Relaxed crystal structures

MgGe64 (P-43m), relaxed in r2SCAN+rVV10:
{"group": "P-43m", "cell": {"a": 11.376}, "sites": [["Mg", "1a", 0, 0, 0], ["Ge", "4e", 0.1324, 0.1324, 0.1324], ["Ge", "4e", 0.2564, 0.2564, 0.2564], ["Ge", "4e", 0.6248, 0.6248, 0.6248], ["Ge", "4e", 0.7495, 0.7495, 0.7495], ["Ge", "6f", 0.2538, 0, 0], ["Ge", "6g", 0.2504, 0.5, 0.5], ["Ge", "12h", 0.2501, 0.5, 0], ["Ge", "12i", 0.1262, 0.1262, 0.6241], ["Ge", "12i", 0.3767, 0.3767, 0.1242]]}

Y4Mg3Sn (R-3m), relaxed in r2SCAN+rVV10:
{"group": "R-3m", "cell": {"a": 5.32, "c": 26.112}, "sites": [["Y", "6c", 0, 0, 0.1257], ["Y", "6c", 0, 0, 0.3763], ["Mg", "3a", 0, 0, 0], ["Mg", "6c", 0, 0, 0.2548], ["Sn", "3b", 0, 0, 0.5]]}

YMg (Pm-3m), relaxed in r2SCAN+rVV10:
{"group": "Pm-3m", "cell": {"a": 3.804}, "sites": [["Y", "1a", 0, 0, 0], ["Mg", "1b", 0.5, 0.5, 0.5]]}

MgAl8 (I4/mmm), relaxed in r2SCAN+rVV10:
{"group": "I4/mmm", "cell": {"a": 8.581, "c": 4.026}, "sites": [["Mg", "2a", 0, 0, 0], ["Al", "8h", 0.3306, 0.3306, 0], ["Al", "8i", 0.3354, 0, 0]]}

YMg3Ni (P21/m), relaxed in r2SCAN+rVV10:
{"group": "P2_1/m", "cell": {"a": 5.234, "b": 5.772, "c": 7.208, "beta": 105.06}, "sites": [["Y", "2e", 0.1137, 0.25, 0.4047], ["Mg", "2e", 0.0066, 0.25, 0.897], ["Mg", "4f", 0.4773, 0.5022, 0.79], ["Ni", "2e", 0.6655, 0.25, 0.534]]}

YMg3Ni (Cmcm), relaxed in r2SCAN+rVV10:
{"group": "Cmcm", "cell": {"a": 3.618, "b": 31.177, "c": 3.848}, "sites": [["Y", "4c", 0, 0.4496, 0.25], ["Ni", "4c", 0, 0.0244, 0.25], ["Mg", "4c", 0, 0.1162, 0.25], ["Mg", "4c", 0, 0.3305, 0.25], ["Mg", "4c", 0, 0.2236, 0.25]]}

Mg4Ni5Sb4 (R3m), relaxed in r2SCAN+rVV10:
{"group": "R3m", "cell": {"a": 4.274, "c": 41.635}, "sites": [["Mg", "3a", 0, 0, 0], ["Mg", "3a", 0, 0, 0.2446], ["Mg", "3a", 0, 0, 0.497], ["Mg", "3a", 0, 0, 0.7477], ["Ni", "3a", 0, 0, 0.0605], ["Ni", "3a", 0, 0, 0.3087], ["Ni", "3a", 0, 0, 0.5615], ["Ni", "3a", 0, 0, 0.8101], ["Ni", "3a", 0, 0, 0.9351], ["Sb", "3a", 0, 0, 0.1227], ["Sb", "3a", 0, 0, 0.373], ["Sb", "3a", 0, 0, 0.6234], ["Sb", "3a", 0, 0, 0.8714]]}

MgNiSb (F-43m), relaxed in r2SCAN+rVV10:
{"group": "F-43m", "cell": {"a": 6.013}, "sites": [["Mg", "4a", 0, 0, 0], ["Sb", "4b", 0.5, 0.5, 0.5], ["Ni", "4c", 0.25, 0.25, 0.25]]}

Y4MgGa12 (Im-3m), relaxed in r2SCAN+rVV10:
{"group": "Im-3m", "cell": {"a": 8.672}, "sites": [["Y", "8c", 0.25, 0.25, 0.25], ["Mg", "2a", 0, 0, 0], ["Ga", "12d", 0.25, 0, 0.5], ["Ga", "12e", 0.3156, 0, 0]]}

Mg4Ni5Sb4 (R3m), relaxed in PBEsol:
{"group": "R3m", "cell": {"a": 4.274, "c": 41.624}, "sites": [["Mg", "3a", 0, 0, 0], ["Mg", "3a", 0, 0, 0.2446], ["Mg", "3a", 0, 0, 0.497], ["Mg", "3a", 0, 0, 0.7477], ["Ni", "3a", 0, 0, 0.0606], ["Ni", "3a", 0, 0, 0.3087], ["Ni", "3a", 0, 0, 0.5614], ["Ni", "3a", 0, 0, 0.81], ["Ni", "3a", 0, 0, 0.9351], ["Sb", "3a", 0, 0, 0.1228], ["Sb", "3a", 0, 0, 0.373], ["Sb", "3a", 0, 0, 0.6234], ["Sb", "3a", 0, 0, 0.8714]]}
